Relaxed structures from a DFT study of the aqueous cleavage of the Si-N bond of Si(OSi(OH)3)(OH)2-NHSiH3 (a cluster model of nitride with silica on it) by H3PO4; 3 further explicit waters

They can include metastable forms and fragments. Learned potentials proposed many of the starting structures.

The reactants' complex (18 H, 1 N, 13 O, 1 P and 3 Si atoms, singlet), relaxed in B3LYP-D4 in a continuum of water:
36
pbc="F F F"
O 2.282 0.527 -2.106
Si 0.688 0.23 -1.869
O -0.217 1.586 -1.756
O 0.106 -0.692 -3.062
O 0.645 -0.526 -0.433
Si 0.678 -1.465 0.864
O 2.097 -2.192 1.074
O -0.558 -2.49 0.967
N 0.467 -0.259 2.222
Si 1.835 0.917 2.571
O -2.656 -1.168 0.11
P -2.82 0.307 0.371
O -4.334 0.494 0.849
O -2.81 1.123 -1
O -1.859 0.931 1.351
O 3.938 -1.167 -0.534
O -0.163 2.879 0.528
O -2.188 -1.896 -2.482
H 2.595 0.942 -2.923
H -0.094 2.174 -0.95
H -0.767 -1.158 -2.899
H 2.851 -1.875 0.49
H -1.437 -2.084 0.692
H 0.24 -0.763 3.093
H 2.397 1.299 1.266
H 2.796 0.158 3.393
H 1.241 2.047 3.305
H -0.543 3.77 0.524
H -4.565 1.401 1.114
H -1.903 1.309 -1.359
H 3.461 -0.565 -1.145
H 4.371 -1.818 -1.107
H -2.089 -2.86 -2.487
H -0.868 2.286 0.891
H -2.39 -1.662 -1.541
H -0.426 0.26 1.979

The products' complex (18 H, 1 N, 13 O, 1 P and 3 Si atoms, singlet), relaxed in B3LYP-D4 in a continuum of water:
36
pbc="F F F"
O -0.153 1.569 -1.602
Si -1.339 0.445 -1.695
O -2.685 0.904 -0.884
O -1.67 0.139 -3.253
O -0.879 -0.911 -0.91
Si 0.323 -1.868 -0.402
O 0.762 -2.754 -1.702
O -0.147 -2.825 0.816
N -1.514 0.734 2.047
Si -2.212 2.008 3.148
O 2.346 -0.065 2.32
P 1.983 0.355 0.934
O 0.852 1.359 0.809
O 3.268 0.879 0.171
O 1.589 -0.941 0.071
O 0.057 -1.445 3.138
O 2.552 1.265 -2.366
O 0.339 -1.42 -4.18
H 0.248 1.638 -0.685
H -3.071 1.776 -1.051
H 1.133 -0.901 -4.384
H -1.234 -0.135 2.548
H -0.112 -2.432 1.729
H 1.463 -3.42 -1.628
H -1.163 2.279 4.148
H -3.432 1.43 3.74
H -2.492 3.169 2.283
H 1.576 1.34 -2.276
H -0.972 -0.396 -3.72
H 3.08 1.056 -0.804
H 0.08 -1.884 4.002
H 0.924 -0.981 3.037
H 2.695 0.455 -2.88
H -2.159 0.473 1.286
H 0.579 -1.95 -3.39
H -0.617 1.056 1.583

An intermediate (18 H, 1 N, 13 O, 1 P and 3 Si atoms, singlet), relaxed in B3LYP-D4 in a continuum of water:
36
pbc="F F F"
O -1.743 0.978 -1.665
Si -2.036 0.853 -0.049
O -1.787 2.272 0.7
O -3.575 0.369 0.218
O -1.106 -0.344 0.52
Si 0.341 -0.778 1.197
O 0.905 0.103 2.49
O 0.999 -2.223 0.751
N -0.699 -1.821 2.537
Si -2.062 -2.819 1.903
O 1.605 2.055 -1.612
P 1.601 0.576 -1.395
O 2.982 -0.03 -1.83
O 0.551 -0.182 -2.305
O 1.336 0.201 0.071
O 0.622 3.417 0.571
O 3.134 -2.529 -1.048
O -0.689 3.211 -2.598
H -1.489 1.869 -2.047
H -0.887 2.704 0.666
H -4.297 0.907 -0.139
H 1.521 0.809 2.244
H 1.725 -2.241 0.094
H -0.037 -2.401 3.065
H -3.281 -1.993 1.977
H -2.186 -4.001 2.785
H -1.762 -3.243 0.525
H 3.957 -2.807 -0.615
H 3.111 -0.995 -1.573
H -0.386 0.144 -2.159
H 1.15 3.173 1.346
H 1.056 2.959 -0.188
H 0.206 2.875 -2.352
H 2.97 -3.188 -1.742
H -0.686 3.272 -3.566
H -1.064 -1.149 3.223

A reactant or product on its own (7 H, 10 O, 1 P and 2 Si atoms, singlet), relaxed in B3LYP-D4 in a continuum of water:
20
pbc="F F F"
O 0.625 1.537 -1.518
P 1.234 0.192 -1.578
O 0.31 -0.933 -2.17
O 2.515 0.177 -2.481
O 1.695 -0.328 -0.163
Si 1.12 -0.264 1.395
O 1.556 -1.611 2.174
O 1.844 0.922 2.223
O -0.484 -0.082 1.292
Si -1.845 0.361 0.517
O -3.139 0.377 1.493
O -1.736 1.874 -0.063
O -1.953 -0.761 -0.693
H -0.576 -0.996 -1.715
H 2.994 -0.668 -2.554
H 1.236 -2.476 1.876
H 1.719 1.848 1.964
H -3.43 -0.435 1.935
H -0.959 2.009 -0.651
H -2.727 -0.741 -1.279
